Relaxed structures from a DFT study of RhO(acac) adsorbed on Rh(111)

They can include metastable forms and reference structures, such as a clean host or a free molecule. Learned potentials proposed many of the starting structures, and made any amorphous part.

A slab (C5H7O3Rh65), relaxed in rev-vdW-DF2 with the first 32 atoms held:
80
Lattice="10.7803 0 0 -5.3901 9.336 0 0 0 25" pbc="T T F"
Rh 0 1.556 6
Rh 2.695 1.556 6
Rh 5.39 1.556 6
Rh 8.085 1.556 6
Rh -1.347 3.89 6
Rh 1.347 3.89 6
Rh 4.043 3.89 6
Rh 6.738 3.89 6
Rh -2.695 6.224 6
Rh 0 6.224 6
Rh 2.695 6.224 6
Rh 5.39 6.224 6
Rh -4.043 8.558 6
Rh -1.348 8.558 6
Rh 1.348 8.558 6
Rh 4.043 8.558 6
Rh 1.347 0.778 8.2
Rh 4.043 0.778 8.2
Rh 6.738 0.778 8.2
Rh 9.433 0.778 8.2
Rh 0 3.112 8.2
Rh 2.695 3.112 8.2
Rh 5.39 3.112 8.2
Rh 8.085 3.112 8.2
Rh -1.347 5.446 8.2
Rh 1.347 5.446 8.2
Rh 4.043 5.446 8.2
Rh 6.738 5.446 8.2
Rh -2.695 7.78 8.2
Rh 0 7.78 8.2
Rh 2.695 7.78 8.2
Rh 5.39 7.78 8.2
Rh 2.678 0.01 10.354
Rh 5.39 0.008 10.353
Rh 8.085 0 10.375
Rh 1.333 2.344 10.369
Rh 6.734 2.35 10.39
Rh 9.424 2.332 10.361
Rh 4.033 2.355 10.371
Rh -0.009 4.671 10.366
Rh 2.697 4.688 10.394
Rh 5.399 4.663 10.374
Rh 8.074 4.662 10.38
Rh -1.359 7.004 10.358
Rh 1.345 7.005 10.365
Rh 4.037 6.999 10.353
Rh 6.73 7 10.363
Rh 5.365 9.324 10.396
Rh -0.017 1.536 12.536
Rh 2.676 1.562 12.524
Rh 5.366 1.564 12.512
Rh 8.089 1.552 12.53
Rh -1.334 3.88 12.524
Rh 1.327 3.898 12.543
Rh 4.031 3.885 12.549
Rh -2.686 6.242 12.516
Rh -0.033 6.232 12.529
Rh 5.437 6.206 12.494
Rh -4.031 8.562 12.524
Rh -1.368 8.574 12.524
Rh 1.282 8.594 12.515
Rh 2.614 6.252 12.64
Rh 4.051 8.536 12.641
Rh 6.766 3.881 12.724
O 3.383 7.337 14.147
Rh 4.209 5.654 14.633
C 6.945 4.023 14.946
H 7.89 3.492 15.114
C 5.767 3.246 15.282
O 4.595 3.739 15.293
H -1.652 5.565 15.32
H 6.834 1.367 15.413
H 5.043 1.237 15.529
C 6.98 5.393 15.462
O 5.954 6.099 15.674
C 5.92 1.842 15.795
C -2.483 5.943 15.935
H -2.499 7.039 15.916
H 5.984 1.887 16.897
H -2.318 5.611 16.975

A slab (C5H7O3Rh65), relaxed in rev-vdW-DF2 with the first 32 atoms held:
80
Lattice="10.7803 0 0 -5.3901 9.336 0 0 0 25" pbc="T T F"
Rh 0 1.556 6
Rh 2.695 1.556 6
Rh 5.39 1.556 6
Rh 8.085 1.556 6
Rh -1.347 3.89 6
Rh 1.347 3.89 6
Rh 4.043 3.89 6
Rh 6.738 3.89 6
Rh -2.695 6.224 6
Rh 0 6.224 6
Rh 2.695 6.224 6
Rh 5.39 6.224 6
Rh -4.043 8.558 6
Rh -1.348 8.558 6
Rh 1.348 8.558 6
Rh 4.043 8.558 6
Rh 1.347 0.778 8.2
Rh 4.043 0.778 8.2
Rh 6.738 0.778 8.2
Rh 9.433 0.778 8.2
Rh 0 3.112 8.2
Rh 2.695 3.112 8.2
Rh 5.39 3.112 8.2
Rh 8.085 3.112 8.2
Rh -1.347 5.446 8.2
Rh 1.347 5.446 8.2
Rh 4.043 5.446 8.2
Rh 6.738 5.446 8.2
Rh -2.695 7.78 8.2
Rh 0 7.78 8.2
Rh 2.695 7.78 8.2
Rh 5.39 7.78 8.2
Rh 2.704 0.009 10.355
Rh 8.078 -0.001 10.376
Rh 10.772 0.009 10.356
Rh -1.355 2.349 10.388
Rh 4.045 2.343 10.373
Rh 6.74 2.333 10.36
Rh 1.349 2.354 10.37
Rh -0.019 4.663 10.38
Rh 2.686 4.688 10.39
Rh 5.391 4.671 10.364
Rh 8.087 4.663 10.382
Rh -4.04 7.003 10.357
Rh -1.344 6.998 10.361
Rh 1.345 7.002 10.354
Rh 4.04 7.003 10.364
Rh 0.016 9.327 10.39
Rh 5.398 1.537 12.537
Rh 0.014 1.558 12.515
Rh 2.701 1.562 12.529
Rh 8.068 1.557 12.526
Rh 1.352 3.883 12.546
Rh 4.052 3.895 12.546
Rh 6.712 3.884 12.528
Rh -2.719 6.246 12.518
Rh -0.057 6.212 12.494
Rh 5.408 6.232 12.53
Rh -4.039 8.575 12.52
Rh -1.373 8.568 12.525
Rh 4.088 8.589 12.514
Rh 2.758 6.239 12.641
Rh -1.385 3.885 12.723
Rh 1.321 8.542 12.655
O 1.994 7.343 14.147
Rh 1.163 5.661 14.636
C -1.559 3.999 14.944
H 8.283 3.457 15.112
C -0.373 3.235 15.278
O 0.794 3.74 15.288
H 7.022 5.516 15.317
H 9.363 1.343 15.406
H 0.376 1.234 15.525
C -1.609 5.369 15.46
O -0.589 6.085 15.673
C -0.509 1.829 15.79
C -2.932 5.906 15.929
H -2.929 7.003 15.906
H -0.576 1.873 16.891
H -3.093 5.577 16.971

A slab (C5H7O3Rh65), relaxed in rev-vdW-DF2 with the first 32 atoms held:
80
Lattice="10.7803 0 0 -5.3901 9.336 0 0 0 25" pbc="T T F"
Rh 0 1.556 6
Rh 2.695 1.556 6
Rh 5.39 1.556 6
Rh 8.085 1.556 6
Rh -1.347 3.89 6
Rh 1.347 3.89 6
Rh 4.043 3.89 6
Rh 6.738 3.89 6
Rh -2.695 6.224 6
Rh 0 6.224 6
Rh 2.695 6.224 6
Rh 5.39 6.224 6
Rh -4.043 8.558 6
Rh -1.348 8.558 6
Rh 1.348 8.558 6
Rh 4.043 8.558 6
Rh 1.347 0.778 8.2
Rh 4.043 0.778 8.2
Rh 6.738 0.778 8.2
Rh 9.433 0.778 8.2
Rh 0 3.112 8.2
Rh 2.695 3.112 8.2
Rh 5.39 3.112 8.2
Rh 8.085 3.112 8.2
Rh -1.347 5.446 8.2
Rh 1.347 5.446 8.2
Rh 4.043 5.446 8.2
Rh 6.738 5.446 8.2
Rh -2.695 7.78 8.2
Rh 0 7.78 8.2
Rh 2.695 7.78 8.2
Rh 5.39 7.78 8.2
Rh 5.385 0 10.347
Rh 1.345 6.999 10.342
Rh 8.101 0.001 10.364
Rh 1.343 2.333 10.358
Rh 4.038 2.332 10.373
Rh 6.714 2.318 10.396
Rh 9.419 2.339 10.354
Rh -0.011 4.683 10.367
Rh 2.689 4.679 10.378
Rh 5.379 4.668 10.362
Rh 8.073 4.675 10.366
Rh -1.345 7.021 10.398
Rh 4.024 6.996 10.397
Rh 6.729 7.007 10.366
Rh -2.701 9.334 10.377
Rh 5.368 9.328 10.391
Rh 1.388 8.552 12.417
Rh -0.019 1.575 12.524
Rh 2.628 1.591 12.521
Rh 8.088 1.576 12.521
Rh -1.364 3.902 12.525
Rh 1.314 3.904 12.526
Rh 4.035 3.886 12.527
Rh 6.719 3.871 12.531
Rh -2.7 6.232 12.54
Rh 5.424 6.205 12.52
Rh -4.069 8.559 12.538
Rh 5.374 1.545 12.634
Rh -0.008 6.228 12.559
Rh 2.716 6.212 12.646
Rh -1.398 8.567 12.661
Rh 4.027 8.562 12.685
O 4.692 0.347 14.158
Rh 0.494 8.218 14.624
C 3.722 7.994 14.79
C 3.001 6.695 14.882
O 1.696 6.628 15.025
H 4.787 7.886 15.034
H 4.796 5.505 15.2
H 3.256 4.593 15.322
C 3.139 9.171 15.407
H -0.342 0.851 15.494
C 3.749 5.552 15.535
O 7.288 0.003 15.623
H 9.005 1.893 15.79
C 9.442 0.899 15.954
H 3.736 5.713 16.629
H 9.542 0.748 17.042

A slab (C5H7O3Rh65), relaxed in rev-vdW-DF2 with the first 32 atoms held:
80
Lattice="10.7803 0 0 -5.3901 9.336 0 0 0 25" pbc="T T F"
Rh 0 1.556 6
Rh 2.695 1.556 6
Rh 5.39 1.556 6
Rh 8.085 1.556 6
Rh -1.347 3.89 6
Rh 1.347 3.89 6
Rh 4.043 3.89 6
Rh 6.738 3.89 6
Rh -2.695 6.224 6
Rh 0 6.224 6
Rh 2.695 6.224 6
Rh 5.39 6.224 6
Rh -4.043 8.558 6
Rh -1.348 8.558 6
Rh 1.348 8.558 6
Rh 4.043 8.558 6
Rh 1.347 0.778 8.2
Rh 4.043 0.778 8.2
Rh 6.738 0.778 8.2
Rh 9.433 0.778 8.2
Rh 0 3.112 8.2
Rh 2.695 3.112 8.2
Rh 5.39 3.112 8.2
Rh 8.085 3.112 8.2
Rh -1.347 5.446 8.2
Rh 1.347 5.446 8.2
Rh 4.043 5.446 8.2
Rh 6.738 5.446 8.2
Rh -2.695 7.78 8.2
Rh 0 7.78 8.2
Rh 2.695 7.78 8.2
Rh 5.39 7.78 8.2
Rh -0.003 4.668 10.348
Rh 0.002 0.003 10.38
Rh 8.088 0.005 10.372
Rh 1.327 2.329 10.395
Rh 4.038 2.328 10.373
Rh 6.757 2.326 10.391
Rh 9.429 2.335 10.351
Rh -2.705 4.684 10.366
Rh 2.686 4.655 10.367
Rh 5.391 4.658 10.356
Rh -4.032 6.995 10.395
Rh -1.353 6.999 10.386
Rh 1.337 7.002 10.366
Rh 4.043 7.002 10.362
Rh -2.701 9.335 10.365
Rh -0.002 9.333 10.36
Rh -1.365 3.938 12.427
Rh 2.685 1.557 12.546
Rh 5.407 1.551 12.538
Rh 4.03 3.882 12.532
Rh 6.706 3.895 12.514
Rh 0.017 6.25 12.547
Rh 2.69 6.208 12.524
Rh 5.371 6.212 12.527
Rh -4.034 8.548 12.54
Rh 4.039 8.501 12.521
Rh -1.354 8.589 12.522
Rh 1.344 8.56 12.525
Rh 8.086 1.558 12.64
Rh 1.341 3.893 12.564
Rh 0.017 1.533 12.67
Rh -2.69 6.217 12.707
O 9.461 1.557 14.152
Rh -0.742 3.332 14.674
C -2.306 6.161 14.902
H -2.818 7.104 15.129
O -0.104 5.203 15.231
C -0.866 6.225 15.174
H -0.812 8.391 15.288
C 7.755 5.001 15.407
H 5.847 6.019 15.375
H 0.778 7.579 15.498
O 8.275 3.859 15.6
H 5.765 4.259 15.732
C -0.298 7.513 15.706
C 6.34 5.18 15.887
H -0.442 7.517 16.802
H 6.366 5.395 16.969

A slab (C5H7O3Rh65), relaxed in rev-vdW-DF2 with the first 32 atoms held:
80
Lattice="10.7803 0 0 -5.3901 9.336 0 0 0 25" pbc="T T F"
Rh 0 1.556 6
Rh 2.695 1.556 6
Rh 5.39 1.556 6
Rh 8.085 1.556 6
Rh -1.347 3.89 6
Rh 1.347 3.89 6
Rh 4.043 3.89 6
Rh 6.738 3.89 6
Rh -2.695 6.224 6
Rh 0 6.224 6
Rh 2.695 6.224 6
Rh 5.39 6.224 6
Rh -4.043 8.558 6
Rh -1.348 8.558 6
Rh 1.348 8.558 6
Rh 4.043 8.558 6
Rh 1.347 0.778 8.2
Rh 4.043 0.778 8.2
Rh 6.738 0.778 8.2
Rh 9.433 0.778 8.2
Rh 0 3.112 8.2
Rh 2.695 3.112 8.2
Rh 5.39 3.112 8.2
Rh 8.085 3.112 8.2
Rh -1.347 5.446 8.2
Rh 1.347 5.446 8.2
Rh 4.043 5.446 8.2
Rh 6.738 5.446 8.2
Rh -2.695 7.78 8.2
Rh 0 7.78 8.2
Rh 2.695 7.78 8.2
Rh 5.39 7.78 8.2
Rh 5.394 -0.001 10.376
Rh 8.072 0.012 10.378
Rh 1.346 2.334 10.355
Rh 4.054 2.331 10.367
Rh 6.726 2.332 10.389
Rh 9.416 2.335 10.372
Rh -0.004 4.666 10.357
Rh 2.693 4.67 10.373
Rh 5.384 4.677 10.379
Rh 8.073 4.666 10.36
Rh -1.353 6.998 10.37
Rh 1.354 7.011 10.402
Rh 4.03 7.007 10.358
Rh 6.708 6.992 10.39
Rh -2.698 9.328 10.352
Rh 5.376 9.334 10.362
Rh 2.693 1.546 12.519
Rh 0.021 1.567 12.516
Rh 4.05 3.832 12.519
Rh -1.35 3.906 12.517
Rh 1.333 3.872 12.526
Rh 6.723 3.927 12.53
Rh -2.725 6.226 12.539
Rh -0.021 6.193 12.53
Rh -1.397 8.544 12.523
Rh -4.048 8.574 12.52
Rh 4.064 8.627 12.502
Rh 8.103 1.616 12.631
Rh 2.69 6.141 12.643
Rh 1.273 8.554 12.554
Rh 5.409 1.538 12.694
Rh 5.363 6.268 12.679
O 3.977 6.348 14.19
Rh 2.821 7.867 14.563
O 1.022 8.936 14.604
C 6.248 0.969 14.659
C 7.514 1.753 14.703
H 7.328 2.818 14.903
H 4.234 0.809 15.446
C 8.686 1.287 15.434
H -1.216 3.265 15.446
C 5.16 1.368 15.64
H 4.948 2.445 15.583
O 8.963 0.079 15.704
H -0.136 1.948 16.024
C -1.167 2.324 16.012
H 5.505 1.13 16.664
H 9.307 2.526 17.053
